Relaxed structures from a DFT study of an adlayer of SiCl on Mo(110)

They can include metastable forms and reference structures, such as a clean host or a free molecule. Learned potentials proposed many of the starting structures, and made any amorphous part.

A slab (ClMo64Si), relaxed in rev-vdW-DF2 with the first 32 atoms held:
66
Lattice="10.9074 0 0 -3.6358 10.2836 0 0 0 25" pbc="T T F"
Mo 0 0 6
Mo 2.727 0 6
Mo 5.454 0 6
Mo 8.181 0 6
Mo -0.909 2.571 6
Mo 1.818 2.571 6
Mo 4.545 2.571 6
Mo 7.272 2.571 6
Mo -1.818 5.142 6
Mo 0.909 5.142 6
Mo 3.636 5.142 6
Mo 6.363 5.142 6
Mo -2.727 7.713 6
Mo 0 7.713 6
Mo 2.727 7.713 6
Mo 5.454 7.713 6
Mo 0.909 1.285 8.226
Mo 3.636 1.285 8.226
Mo 6.363 1.285 8.226
Mo 9.089 1.285 8.226
Mo 0 3.856 8.226
Mo 2.727 3.856 8.226
Mo 5.454 3.856 8.226
Mo 8.181 3.856 8.226
Mo -0.909 6.427 8.226
Mo 1.818 6.427 8.226
Mo 4.545 6.427 8.226
Mo 7.272 6.427 8.226
Mo -1.818 8.998 8.226
Mo 0.909 8.998 8.226
Mo 3.636 8.998 8.226
Mo 6.363 8.998 8.226
Mo 5.473 0.028 10.426
Mo 9.07 5.114 10.426
Mo 2.729 0.003 10.47
Mo -0.904 2.563 10.465
Mo 1.818 2.571 10.458
Mo 4.54 2.579 10.465
Mo 7.272 2.571 10.46
Mo 0.907 5.139 10.47
Mo 6.354 5.144 10.465
Mo 3.622 5.152 10.474
Mo 0 7.713 10.455
Mo 2.728 7.716 10.47
Mo 5.454 7.713 10.458
Mo 8.179 7.71 10.47
Mo -3.622 10.274 10.474
Mo 4.554 10.282 10.465
Mo 0.923 1.272 12.606
Mo 3.615 1.305 12.607
Mo 6.363 1.286 12.587
Mo 9.079 1.293 12.601
Mo 0.021 3.837 12.607
Mo 5.464 3.849 12.601
Mo 2.713 3.871 12.606
Mo 8.18 3.856 12.587
Mo -0.953 6.365 12.59
Mo 4.527 6.435 12.606
Mo 7.247 6.441 12.607
Mo 3.661 8.985 12.607
Mo 6.38 8.99 12.606
Mo 0.953 9.061 12.589
Mo 1.794 6.444 12.689
Mo -1.795 8.982 12.688
Si -0.003 7.715 14.404
Cl -0.013 7.723 16.478

A slab (ClMo64Si), relaxed in rev-vdW-DF2 with the first 32 atoms held:
66
Lattice="10.9074 0 0 -3.6358 10.2836 0 0 0 25" pbc="T T F"
Mo 0 0 6
Mo 2.727 0 6
Mo 5.454 0 6
Mo 8.181 0 6
Mo -0.909 2.571 6
Mo 1.818 2.571 6
Mo 4.545 2.571 6
Mo 7.272 2.571 6
Mo -1.818 5.142 6
Mo 0.909 5.142 6
Mo 3.636 5.142 6
Mo 6.363 5.142 6
Mo -2.727 7.713 6
Mo 0 7.713 6
Mo 2.727 7.713 6
Mo 5.454 7.713 6
Mo 0.909 1.285 8.226
Mo 3.636 1.285 8.226
Mo 6.363 1.285 8.226
Mo 9.089 1.285 8.226
Mo 0 3.856 8.226
Mo 2.727 3.856 8.226
Mo 5.454 3.856 8.226
Mo 8.181 3.856 8.226
Mo -0.909 6.427 8.226
Mo 1.818 6.427 8.226
Mo 4.545 6.427 8.226
Mo 7.272 6.427 8.226
Mo -1.818 8.998 8.226
Mo 0.909 8.998 8.226
Mo 3.636 8.998 8.226
Mo 6.363 8.998 8.226
Mo 2.738 0.002 10.449
Mo 8.183 0.001 10.445
Mo 4.559 2.599 10.438
Mo 5.457 0.009 10.46
Mo -0.895 2.558 10.467
Mo 1.82 2.575 10.464
Mo 7.282 2.565 10.464
Mo 0.906 5.145 10.45
Mo 6.365 5.125 10.45
Mo 9.091 5.133 10.461
Mo 3.63 5.152 10.468
Mo -0.007 7.717 10.476
Mo 2.714 7.725 10.46
Mo 5.452 7.71 10.479
Mo 8.167 7.699 10.462
Mo -3.624 10.271 10.49
Mo 6.401 1.274 12.593
Mo 9.117 1.28 12.607
Mo 3.686 1.353 12.589
Mo 0.013 3.836 12.606
Mo 2.707 3.886 12.601
Mo 5.457 3.859 12.58
Mo 8.175 3.881 12.61
Mo -0.832 6.363 12.601
Mo 1.812 6.437 12.611
Mo 4.52 6.422 12.582
Mo 7.321 6.373 12.62
Mo 3.612 9.002 12.604
Mo 6.248 9.054 12.637
Mo 0.948 1.282 12.671
Mo -1.851 8.92 12.679
Mo 0.868 9.012 12.676
Si 2.826 0.041 14.427
Cl 7.442 8.005 14.533

A slab (Cl4Mo64Si4), relaxed in rev-vdW-DF2 with the first 32 atoms held:
72
Lattice="10.9074 0 0 -3.6358 10.2836 0 0 0 25" pbc="T T F"
Mo 0 0 6
Mo 2.727 0 6
Mo 5.454 0 6
Mo 8.181 0 6
Mo -0.909 2.571 6
Mo 1.818 2.571 6
Mo 4.545 2.571 6
Mo 7.272 2.571 6
Mo -1.818 5.142 6
Mo 0.909 5.142 6
Mo 3.636 5.142 6
Mo 6.363 5.142 6
Mo -2.727 7.713 6
Mo 0 7.713 6
Mo 2.727 7.713 6
Mo 5.454 7.713 6
Mo 0.909 1.285 8.226
Mo 3.636 1.285 8.226
Mo 6.363 1.285 8.226
Mo 9.089 1.285 8.226
Mo 0 3.856 8.226
Mo 2.727 3.856 8.226
Mo 5.454 3.856 8.226
Mo 8.181 3.856 8.226
Mo -0.909 6.427 8.226
Mo 1.818 6.427 8.226
Mo 4.545 6.427 8.226
Mo 7.272 6.427 8.226
Mo -1.818 8.998 8.226
Mo 0.909 8.998 8.226
Mo 3.636 8.998 8.226
Mo 6.363 8.998 8.226
Mo 5.454 0 10.395
Mo 1.818 2.571 10.395
Mo -1.818 5.142 10.395
Mo 5.454 7.713 10.395
Mo 0 0 10.483
Mo 2.729 0.003 10.469
Mo -0.907 2.573 10.469
Mo 4.543 2.568 10.469
Mo 7.272 2.571 10.483
Mo 0.907 5.139 10.469
Mo 3.636 5.142 10.483
Mo 6.364 5.144 10.469
Mo 0 7.712 10.483
Mo 2.729 7.715 10.469
Mo 8.179 7.71 10.469
Mo 4.543 10.281 10.469
Mo 6.33 1.239 12.588
Mo 0.941 1.331 12.589
Mo 3.635 1.285 12.615
Mo 2.694 3.81 12.588
Mo 0 3.856 12.616
Mo 8.213 3.901 12.589
Mo -0.942 6.381 12.588
Mo 7.271 6.427 12.615
Mo 4.577 6.472 12.589
Mo 0.941 9.043 12.589
Mo 3.635 8.998 12.616
Mo 6.33 8.952 12.588
Mo 9.09 1.285 12.808
Mo 5.454 3.856 12.806
Mo 1.818 6.427 12.808
Mo -1.818 8.998 12.806
Si 7.27 2.571 14.447
Si 3.639 5.139 14.447
Si -0.002 7.713 14.447
Si -3.633 10.281 14.447
Cl 7.266 2.575 16.509
Cl 3.646 5.135 16.509
Cl -0.006 7.717 16.509
Cl -3.626 10.277 16.509

A slab (Cl4Mo64Si4), relaxed in rev-vdW-DF2 with the first 32 atoms held:
72
Lattice="10.9074 0 0 -3.6358 10.2836 0 0 0 25" pbc="T T F"
Mo 0 0 6
Mo 2.727 0 6
Mo 5.454 0 6
Mo 8.181 0 6
Mo -0.909 2.571 6
Mo 1.818 2.571 6
Mo 4.545 2.571 6
Mo 7.272 2.571 6
Mo -1.818 5.142 6
Mo 0.909 5.142 6
Mo 3.636 5.142 6
Mo 6.363 5.142 6
Mo -2.727 7.713 6
Mo 0 7.713 6
Mo 2.727 7.713 6
Mo 5.454 7.713 6
Mo 0.909 1.285 8.226
Mo 3.636 1.285 8.226
Mo 6.363 1.285 8.226
Mo 9.089 1.285 8.226
Mo 0 3.856 8.226
Mo 2.727 3.856 8.226
Mo 5.454 3.856 8.226
Mo 8.181 3.856 8.226
Mo -0.909 6.427 8.226
Mo 1.818 6.427 8.226
Mo 4.545 6.427 8.226
Mo 7.272 6.427 8.226
Mo -1.818 8.998 8.226
Mo 0.909 8.998 8.226
Mo 3.636 8.998 8.226
Mo 6.363 8.998 8.226
Mo 2.74 0.022 10.438
Mo 9.977 2.543 10.425
Mo 1.811 2.587 10.395
Mo 6.344 5.112 10.425
Mo 2.743 7.732 10.438
Mo 5.471 7.712 10.395
Mo 5.461 0.01 10.459
Mo 4.535 2.58 10.489
Mo 7.269 2.568 10.486
Mo 9.082 5.132 10.466
Mo 0.896 5.154 10.476
Mo 3.625 5.152 10.466
Mo -2.711 7.704 10.476
Mo 0.001 7.714 10.501
Mo -3.623 10.277 10.466
Mo 4.556 10.278 10.489
Mo 0.951 1.305 12.574
Mo 3.657 1.274 12.612
Mo 6.363 1.285 12.621
Mo -0.052 3.82 12.581
Mo 8.178 3.853 12.621
Mo 7.255 6.366 12.581
Mo 4.549 6.473 12.574
Mo 0.921 9.015 12.616
Mo 3.618 9.014 12.612
Mo 9.117 1.265 12.678
Mo 2.646 3.791 12.667
Mo 5.425 3.876 12.678
Mo 1.857 6.514 12.706
Mo 6.329 8.9 12.668
Mo -1.75 9.064 12.706
Mo -0.892 6.451 12.792
Si 0.039 0.037 14.456
Si 0.815 5.098 14.483
Si 3.657 5.192 14.456
Si 8.172 7.609 14.483
Cl -0.068 0.423 16.481
Cl 0.552 4.965 16.525
Cl 4.058 5.222 16.481
Cl 8.138 7.317 16.525

A slab (Cl4Mo64Si4), relaxed in rev-vdW-DF2 with the first 32 atoms held:
72
Lattice="10.9074 0 0 -3.6358 10.2836 0 0 0 25" pbc="T T F"
Mo 0 0 6
Mo 2.727 0 6
Mo 5.454 0 6
Mo 8.181 0 6
Mo -0.909 2.571 6
Mo 1.818 2.571 6
Mo 4.545 2.571 6
Mo 7.272 2.571 6
Mo -1.818 5.142 6
Mo 0.909 5.142 6
Mo 3.636 5.142 6
Mo 6.363 5.142 6
Mo -2.727 7.713 6
Mo 0 7.713 6
Mo 2.727 7.713 6
Mo 5.454 7.713 6
Mo 0.909 1.285 8.226
Mo 3.636 1.285 8.226
Mo 6.363 1.285 8.226
Mo 9.089 1.285 8.226
Mo 0 3.856 8.226
Mo 2.727 3.856 8.226
Mo 5.454 3.856 8.226
Mo 8.181 3.856 8.226
Mo -0.909 6.427 8.226
Mo 1.818 6.427 8.226
Mo 4.545 6.427 8.226
Mo 7.272 6.427 8.226
Mo -1.818 8.998 8.226
Mo 0.909 8.998 8.226
Mo 3.636 8.998 8.226
Mo 6.363 8.998 8.226
Mo 1.829 2.564 10.399
Mo -1.805 5.16 10.43
Mo 5.444 7.721 10.398
Mo 1.809 10.27 10.43
Mo 8.165 0.005 10.475
Mo 10.896 0.007 10.465
Mo -0.904 2.58 10.471
Mo 4.555 2.558 10.475
Mo 7.283 2.586 10.452
Mo 0.912 5.14 10.472
Mo 3.646 5.134 10.465
Mo 6.37 5.149 10.47
Mo -0.014 7.694 10.453
Mo 2.722 7.706 10.474
Mo 8.178 7.715 10.47
Mo -0.912 10.277 10.474
Mo 0.94 1.335 12.596
Mo 2.715 3.793 12.588
Mo -0.008 3.86 12.618
Mo 8.216 3.907 12.596
Mo -0.908 6.433 12.576
Mo 7.279 6.421 12.619
Mo 4.582 6.473 12.596
Mo 0.872 8.945 12.598
Mo 6.309 8.965 12.586
Mo 3.63 1.263 12.662
Mo 6.361 1.283 12.659
Mo 1.864 6.398 12.709
Mo -1.861 9.032 12.709
Mo 3.616 8.986 12.663
Mo 9.107 1.31 12.774
Mo 5.471 3.882 12.774
Si 10.829 0.044 14.435
Si 3.702 5.086 14.436
Si 7.308 2.621 14.48
Si 1.778 10.228 14.459
Cl 7.394 2.745 16.531
Cl 3.636 5.133 16.498
Cl 1.699 10.117 16.511
Cl 7.263 10.281 16.498

A slab (Cl4Mo64Si4), relaxed in rev-vdW-DF2 with the first 32 atoms held:
72
Lattice="10.9074 0 0 -3.6358 10.2836 0 0 0 25" pbc="T T F"
Mo 0 0 6
Mo 2.727 0 6
Mo 5.454 0 6
Mo 8.181 0 6
Mo -0.909 2.571 6
Mo 1.818 2.571 6
Mo 4.545 2.571 6
Mo 7.272 2.571 6
Mo -1.818 5.142 6
Mo 0.909 5.142 6
Mo 3.636 5.142 6
Mo 6.363 5.142 6
Mo -2.727 7.713 6
Mo 0 7.713 6
Mo 2.727 7.713 6
Mo 5.454 7.713 6
Mo 0.909 1.285 8.226
Mo 3.636 1.285 8.226
Mo 6.363 1.285 8.226
Mo 9.089 1.285 8.226
Mo 0 3.856 8.226
Mo 2.727 3.856 8.226
Mo 5.454 3.856 8.226
Mo 8.181 3.856 8.226
Mo -0.909 6.427 8.226
Mo 1.818 6.427 8.226
Mo 4.545 6.427 8.226
Mo 7.272 6.427 8.226
Mo -1.818 8.998 8.226
Mo 0.909 8.998 8.226
Mo 3.636 8.998 8.226
Mo 6.363 8.998 8.226
Mo 1.816 2.577 10.404
Mo 9.975 2.552 10.42
Mo -1.802 5.161 10.431
Mo 2.747 7.73 10.441
Mo 5.461 7.715 10.385
Mo 1.801 10.267 10.427
Mo 8.168 -0.001 10.474
Mo 10.902 0.002 10.469
Mo 4.53 2.576 10.485
Mo 7.265 2.574 10.479
Mo 0.913 5.145 10.464
Mo 3.646 5.136 10.48
Mo 6.371 5.145 10.468
Mo -2.71 7.706 10.481
Mo 0.001 7.71 10.501
Mo -0.909 10.277 10.466
Mo 6.313 1.244 12.612
Mo 0.932 1.311 12.584
Mo 3.634 1.269 12.621
Mo -0.027 3.807 12.573
Mo 8.199 3.909 12.603
Mo 7.297 6.406 12.617
Mo 4.584 6.477 12.577
Mo 6.321 8.943 12.585
Mo 0.893 9.016 12.603
Mo 3.637 9.023 12.605
Mo 2.681 3.783 12.68
Mo -0.885 6.431 12.691
Mo 1.893 6.49 12.69
Mo -1.844 9.012 12.715
Mo 9.08 1.299 12.784
Mo 5.451 3.846 12.801
Si 10.843 0.024 14.435
Si 7.273 2.562 14.457
Si 0.86 5.098 14.459
Si 3.734 5.173 14.473
Cl 10.883 0.005 16.498
Cl 7.315 2.582 16.52
Cl 0.486 5.013 16.485
Cl 3.996 5.27 16.518

A slab (Cl6Mo64Si6), relaxed in rev-vdW-DF2 with the first 32 atoms held:
76
Lattice="10.9074 0 0 -3.6358 10.2836 0 0 0 25" pbc="T T F"
Mo 0 0 6
Mo 2.727 0 6
Mo 5.454 0 6
Mo 8.181 0 6
Mo -0.909 2.571 6
Mo 1.818 2.571 6
Mo 4.545 2.571 6
Mo 7.272 2.571 6
Mo -1.818 5.142 6
Mo 0.909 5.142 6
Mo 3.636 5.142 6
Mo 6.363 5.142 6
Mo -2.727 7.713 6
Mo 0 7.713 6
Mo 2.727 7.713 6
Mo 5.454 7.713 6
Mo 0.909 1.285 8.226
Mo 3.636 1.285 8.226
Mo 6.363 1.285 8.226
Mo 9.089 1.285 8.226
Mo 0 3.856 8.226
Mo 2.727 3.856 8.226
Mo 5.454 3.856 8.226
Mo 8.181 3.856 8.226
Mo -0.909 6.427 8.226
Mo 1.818 6.427 8.226
Mo 4.545 6.427 8.226
Mo 7.272 6.427 8.226
Mo -1.818 8.998 8.226
Mo 0.909 8.998 8.226
Mo 3.636 8.998 8.226
Mo 6.363 8.998 8.226
Mo 2.733 0.02 10.445
Mo 9.984 2.549 10.428
Mo 1.824 2.578 10.407
Mo 6.347 5.121 10.428
Mo -1.81 5.154 10.437
Mo 2.743 7.725 10.444
Mo 5.459 7.72 10.407
Mo 1.813 10.278 10.429
Mo -0.001 0 10.473
Mo 4.54 2.574 10.495
Mo 7.28 2.583 10.453
Mo 0.903 5.145 10.476
Mo 3.636 5.141 10.473
Mo -2.722 7.708 10.476
Mo -0.017 7.69 10.469
Mo 4.549 10.281 10.495
Mo 0.939 1.298 12.582
Mo -0.032 3.817 12.59
Mo 8.207 3.894 12.59
Mo 7.245 6.384 12.59
Mo 4.547 6.459 12.582
Mo 0.891 8.973 12.602
Mo 3.637 1.267 12.668
Mo 6.363 1.287 12.671
Mo 2.687 3.777 12.676
Mo 1.861 6.493 12.706
Mo 6.302 8.935 12.676
Mo 3.618 8.993 12.666
Mo -1.771 9.06 12.706
Mo 9.117 1.277 12.756
Mo 5.436 3.88 12.756
Mo -0.892 6.451 12.756
Si 0.027 0.048 14.487
Si 7.302 2.619 14.481
Si 0.871 5.077 14.495
Si 3.671 5.185 14.487
Si 8.132 7.655 14.495
Si 1.798 10.245 14.476
Cl -0.029 0.411 16.518
Cl 7.405 2.773 16.527
Cl 0.516 4.97 16.523
Cl 4.033 5.254 16.518
Cl 8.15 7.284 16.522
Cl 1.712 10.097 16.522

A slab (Cl6Mo64Si6), relaxed in rev-vdW-DF2 with the first 32 atoms held:
76
Lattice="10.9074 0 0 -3.6358 10.2836 0 0 0 25" pbc="T T F"
Mo 0 0 6
Mo 2.727 0 6
Mo 5.454 0 6
Mo 8.181 0 6
Mo -0.909 2.571 6
Mo 1.818 2.571 6
Mo 4.545 2.571 6
Mo 7.272 2.571 6
Mo -1.818 5.142 6
Mo 0.909 5.142 6
Mo 3.636 5.142 6
Mo 6.363 5.142 6
Mo -2.727 7.713 6
Mo 0 7.713 6
Mo 2.727 7.713 6
Mo 5.454 7.713 6
Mo 0.909 1.285 8.226
Mo 3.636 1.285 8.226
Mo 6.363 1.285 8.226
Mo 9.089 1.285 8.226
Mo 0 3.856 8.226
Mo 2.727 3.856 8.226
Mo 5.454 3.856 8.226
Mo 8.181 3.856 8.226
Mo -0.909 6.427 8.226
Mo 1.818 6.427 8.226
Mo 4.545 6.427 8.226
Mo 7.272 6.427 8.226
Mo -1.818 8.998 8.226
Mo 0.909 8.998 8.226
Mo 3.636 8.998 8.226
Mo 6.363 8.998 8.226
Mo 2.716 0.008 10.4
Mo 9.988 2.579 10.416
Mo 6.373 5.134 10.416
Mo 2.738 7.705 10.4
Mo 10.899 0.012 10.479
Mo 1.804 2.575 10.479
Mo 4.535 2.562 10.452
Mo 7.266 2.563 10.473
Mo 3.65 5.138 10.479
Mo -1.812 5.15 10.473
Mo 0.919 5.151 10.452
Mo -2.721 7.725 10.452
Mo 0.003 7.718 10.472
Mo 5.462 7.701 10.479
Mo 1.814 10.279 10.472
Mo 4.539 10.271 10.452
Mo 3.593 1.244 12.586
Mo 1.861 6.469 12.586
Mo 3.611 8.944 12.586
Mo 0.909 8.998 12.621
Mo -1.793 9.053 12.586
Mo 0.912 1.284 12.656
Mo 9.077 1.292 12.661
Mo 5.463 3.847 12.661
Mo -0.01 3.866 12.662
Mo 8.181 3.857 12.675
Mo 4.542 6.429 12.656
Mo 7.284 6.422 12.662
Mo 6.334 1.245 12.755
Mo 2.727 3.856 12.761
Mo -0.881 6.468 12.755
Mo 6.362 8.998 12.761
Si 4.462 2.541 14.476
Si 9.838 2.684 14.513
Si 6.523 5.028 14.513
Si 0.992 5.173 14.476
Si -2.725 7.8 14.476
Si 4.541 10.198 14.476
Cl 4.312 2.338 16.519
Cl 1.141 5.375 16.519
Cl -2.585 8.01 16.519
Cl 4.402 9.987 16.519
Cl 9.831 2.689 16.563
Cl 6.535 5.019 16.563

A slab (Cl6Mo64Si6), relaxed in rev-vdW-DF2 with the first 32 atoms held:
76
Lattice="10.9074 0 0 -3.6358 10.2836 0 0 0 25" pbc="T T F"
Mo 0 0 6
Mo 2.727 0 6
Mo 5.454 0 6
Mo 8.181 0 6
Mo -0.909 2.571 6
Mo 1.818 2.571 6
Mo 4.545 2.571 6
Mo 7.272 2.571 6
Mo -1.818 5.142 6
Mo 0.909 5.142 6
Mo 3.636 5.142 6
Mo 6.363 5.142 6
Mo -2.727 7.713 6
Mo 0 7.713 6
Mo 2.727 7.713 6
Mo 5.454 7.713 6
Mo 0.909 1.285 8.226
Mo 3.636 1.285 8.226
Mo 6.363 1.285 8.226
Mo 9.089 1.285 8.226
Mo 0 3.856 8.226
Mo 2.727 3.856 8.226
Mo 5.454 3.856 8.226
Mo 8.181 3.856 8.226
Mo -0.909 6.427 8.226
Mo 1.818 6.427 8.226
Mo 4.545 6.427 8.226
Mo 7.272 6.427 8.226
Mo -1.818 8.998 8.226
Mo 0.909 8.998 8.226
Mo 3.636 8.998 8.226
Mo 6.363 8.998 8.226
Mo 1.822 2.584 10.409
Mo 9.981 2.555 10.42
Mo 6.358 5.128 10.409
Mo -1.8 5.158 10.42
Mo 2.741 7.724 10.439
Mo 5.468 7.72 10.392
Mo -0.923 10.277 10.392
Mo 1.804 10.273 10.439
Mo 8.175 0.003 10.505
Mo 10.895 0.005 10.475
Mo 4.539 2.576 10.488
Mo 7.267 2.567 10.491
Mo 0.913 5.146 10.491
Mo 3.642 5.136 10.488
Mo -2.714 7.707 10.475
Mo 0.006 7.709 10.505
Mo 3.611 1.238 12.557
Mo 0.908 1.303 12.567
Mo -0.028 3.811 12.584
Mo 8.209 3.902 12.584
Mo 7.273 6.41 12.567
Mo 4.57 6.474 12.557
Mo 0.925 8.986 12.613
Mo 3.62 9.01 12.613
Mo 6.312 1.228 12.717
Mo 1.869 6.485 12.717
Mo 6.32 8.925 12.686
Mo -1.776 9.072 12.686
Mo 9.073 1.26 12.795
Mo 2.673 3.779 12.778
Mo 5.508 3.934 12.778
Mo -0.892 6.453 12.795
Si -0.014 0.089 14.49
Si 4.474 2.383 14.5
Si 7.42 2.589 14.502
Si 0.761 5.123 14.502
Si 3.706 5.33 14.5
Si 8.194 7.623 14.49
Cl 0.026 0.419 16.524
Cl 4.205 2.109 16.52
Cl 7.66 2.769 16.54
Cl 0.521 4.943 16.54
Cl 3.976 5.604 16.52
Cl 8.155 7.294 16.524

A slab (Cl6Mo64Si6), relaxed in rev-vdW-DF2 with the first 32 atoms held:
76
Lattice="10.9074 0 0 -3.6358 10.2836 0 0 0 25" pbc="T T F"
Mo 0 0 6
Mo 2.727 0 6
Mo 5.454 0 6
Mo 8.181 0 6
Mo -0.909 2.571 6
Mo 1.818 2.571 6
Mo 4.545 2.571 6
Mo 7.272 2.571 6
Mo -1.818 5.142 6
Mo 0.909 5.142 6
Mo 3.636 5.142 6
Mo 6.363 5.142 6
Mo -2.727 7.713 6
Mo 0 7.713 6
Mo 2.727 7.713 6
Mo 5.454 7.713 6
Mo 0.909 1.285 8.226
Mo 3.636 1.285 8.226
Mo 6.363 1.285 8.226
Mo 9.089 1.285 8.226
Mo 0 3.856 8.226
Mo 2.727 3.856 8.226
Mo 5.454 3.856 8.226
Mo 8.181 3.856 8.226
Mo -0.909 6.427 8.226
Mo 1.818 6.427 8.226
Mo 4.545 6.427 8.226
Mo 7.272 6.427 8.226
Mo -1.818 8.998 8.226
Mo 0.909 8.998 8.226
Mo 3.636 8.998 8.226
Mo 6.363 8.998 8.226
Mo 5.449 0.019 10.439
Mo 1.818 2.571 10.424
Mo 7.272 2.571 10.41
Mo 9.094 5.123 10.439
Mo 3.631 5.161 10.439
Mo 0 7.713 10.424
Mo 5.454 7.713 10.41
Mo 7.276 10.265 10.439
Mo 2.727 0 10.478
Mo 8.181 0 10.477
Mo -0.9 2.554 10.479
Mo 4.536 2.588 10.478
Mo 0.909 5.142 10.478
Mo 6.363 5.142 10.477
Mo -2.718 7.696 10.479
Mo 2.718 7.73 10.478
Mo 6.386 1.343 12.585
Mo 8.157 3.799 12.585
Mo 4.568 6.485 12.585
Mo 6.339 8.941 12.585
Mo 0.923 1.269 12.659
Mo 3.656 1.313 12.718
Mo 9.09 1.257 12.682
Mo -0.021 3.829 12.72
Mo 2.712 3.874 12.659
Mo 5.453 3.885 12.682
Mo -0.895 6.411 12.659
Mo 7.272 6.399 12.682
Mo 1.839 6.455 12.718
Mo -1.838 8.971 12.72
Mo 0.895 9.016 12.659
Mo 3.635 9.027 12.682
Si 5.419 0.119 14.465
Si 1.822 2.568 14.516
Si 9.114 5.031 14.465
Si 3.604 5.259 14.465
Si 0.01 7.706 14.517
Si 7.298 10.171 14.465
Cl 5.61 0.289 16.506
Cl 8.909 4.875 16.506
Cl 3.8 5.423 16.506
Cl 7.098 10.011 16.506
Cl 1.827 2.565 16.568
Cl 0.023 7.699 16.568

A slab (Cl8Mo64Si8), relaxed in rev-vdW-DF2 with the first 32 atoms held:
80
Lattice="10.9074 0 0 -3.6358 10.2836 0 0 0 25" pbc="T T F"
Mo 0 0 6
Mo 2.727 0 6
Mo 5.454 0 6
Mo 8.181 0 6
Mo -0.909 2.571 6
Mo 1.818 2.571 6
Mo 4.545 2.571 6
Mo 7.272 2.571 6
Mo -1.818 5.142 6
Mo 0.909 5.142 6
Mo 3.636 5.142 6
Mo 6.363 5.142 6
Mo -2.727 7.713 6
Mo 0 7.713 6
Mo 2.727 7.713 6
Mo 5.454 7.713 6
Mo 0.909 1.285 8.226
Mo 3.636 1.285 8.226
Mo 6.363 1.285 8.226
Mo 9.089 1.285 8.226
Mo 0 3.856 8.226
Mo 2.727 3.856 8.226
Mo 5.454 3.856 8.226
Mo 8.181 3.856 8.226
Mo -0.909 6.427 8.226
Mo 1.818 6.427 8.226
Mo 4.545 6.427 8.226
Mo 7.272 6.427 8.226
Mo -1.818 8.998 8.226
Mo 0.909 8.998 8.226
Mo 3.636 8.998 8.226
Mo 6.363 8.998 8.226
Mo 10.903 0.003 10.426
Mo 1.822 2.568 10.427
Mo 7.268 2.574 10.426
Mo -1.813 5.139 10.426
Mo 3.632 5.145 10.426
Mo -0.004 7.716 10.426
Mo 5.458 7.71 10.427
Mo 1.823 10.281 10.426
Mo 2.727 0 10.479
Mo 8.181 0 10.481
Mo -0.909 2.571 10.481
Mo 4.545 2.571 10.479
Mo 0.909 5.142 10.481
Mo 6.363 5.142 10.479
Mo -2.727 7.713 10.479
Mo 2.727 7.713 10.481
Mo 0.909 1.286 12.664
Mo 3.655 1.273 12.684
Mo 6.364 1.285 12.663
Mo 9.072 1.298 12.686
Mo 0.019 3.845 12.686
Mo 2.727 3.858 12.664
Mo 5.436 3.869 12.684
Mo 8.182 3.856 12.663
Mo -0.909 6.428 12.663
Mo 1.8 6.442 12.687
Mo 4.545 6.427 12.664
Mo 7.291 6.414 12.685
Mo -1.836 9.012 12.684
Mo 0.91 9 12.663
Mo 3.655 8.985 12.686
Mo 6.363 8.998 12.663
Si 10.672 0.166 14.517
Si 2.059 2.402 14.517
Si 7.035 2.738 14.516
Si -1.583 4.977 14.517
Si 3.398 5.311 14.518
Si 5.694 7.544 14.518
Si -0.235 7.879 14.517
Si 2.055 10.116 14.518
Cl 10.35 0.393 16.535
Cl 2.389 2.171 16.533
Cl 6.705 2.969 16.532
Cl -1.26 4.748 16.534
Cl 3.074 5.538 16.536
Cl 6.025 7.307 16.532
Cl -0.568 8.116 16.531
Cl 2.379 9.886 16.535

A slab (Cl8Mo64Si8), relaxed in rev-vdW-DF2 with the first 32 atoms held:
80
Lattice="10.9074 0 0 -3.6358 10.2836 0 0 0 25" pbc="T T F"
Mo 0 0 6
Mo 2.727 0 6
Mo 5.454 0 6
Mo 8.181 0 6
Mo -0.909 2.571 6
Mo 1.818 2.571 6
Mo 4.545 2.571 6
Mo 7.272 2.571 6
Mo -1.818 5.142 6
Mo 0.909 5.142 6
Mo 3.636 5.142 6
Mo 6.363 5.142 6
Mo -2.727 7.713 6
Mo 0 7.713 6
Mo 2.727 7.713 6
Mo 5.454 7.713 6
Mo 0.909 1.285 8.226
Mo 3.636 1.285 8.226
Mo 6.363 1.285 8.226
Mo 9.089 1.285 8.226
Mo 0 3.856 8.226
Mo 2.727 3.856 8.226
Mo 5.454 3.856 8.226
Mo 8.181 3.856 8.226
Mo -0.909 6.427 8.226
Mo 1.818 6.427 8.226
Mo 4.545 6.427 8.226
Mo 7.272 6.427 8.226
Mo -1.818 8.998 8.226
Mo 0.909 8.998 8.226
Mo 3.636 8.998 8.226
Mo 6.363 8.998 8.226
Mo 2.726 0.001 10.427
Mo 8.181 0.001 10.427
Mo -0.909 2.571 10.427
Mo 4.546 2.571 10.427
Mo 0.909 5.142 10.427
Mo 6.363 5.142 10.427
Mo -2.726 7.713 10.427
Mo 2.728 7.713 10.427
Mo 1.826 2.583 10.476
Mo 7.28 2.583 10.476
Mo 3.629 5.131 10.476
Mo 9.082 5.131 10.476
Mo 0.008 7.724 10.476
Mo 5.463 7.724 10.476
Mo 1.811 10.273 10.476
Mo 7.263 10.273 10.476
Mo 0.91 1.285 12.684
Mo 3.636 1.287 12.66
Mo 6.364 1.287 12.684
Mo 9.09 1.287 12.661
Mo 0 3.857 12.661
Mo 2.728 3.857 12.694
Mo 5.455 3.857 12.661
Mo 8.181 3.857 12.693
Mo -0.909 6.427 12.684
Mo 1.819 6.427 12.66
Mo 4.545 6.428 12.684
Mo 7.272 6.428 12.661
Mo -1.818 8.999 12.66
Mo 0.909 8.999 12.693
Mo 3.637 8.999 12.66
Mo 6.363 8.999 12.694
Si 2.436 0.207 14.521
Si 7.892 0.206 14.522
Si -0.618 2.367 14.522
Si 4.836 2.367 14.522
Si 0.62 5.346 14.522
Si 6.074 5.347 14.522
Si -2.437 7.508 14.522
Si 3.018 7.508 14.521
Cl 2.362 0.259 16.567
Cl 7.817 0.258 16.568
Cl -0.548 2.317 16.569
Cl 4.907 2.315 16.568
Cl 0.547 5.4 16.568
Cl 6.002 5.398 16.569
Cl -2.363 7.457 16.568
Cl 3.092 7.456 16.567
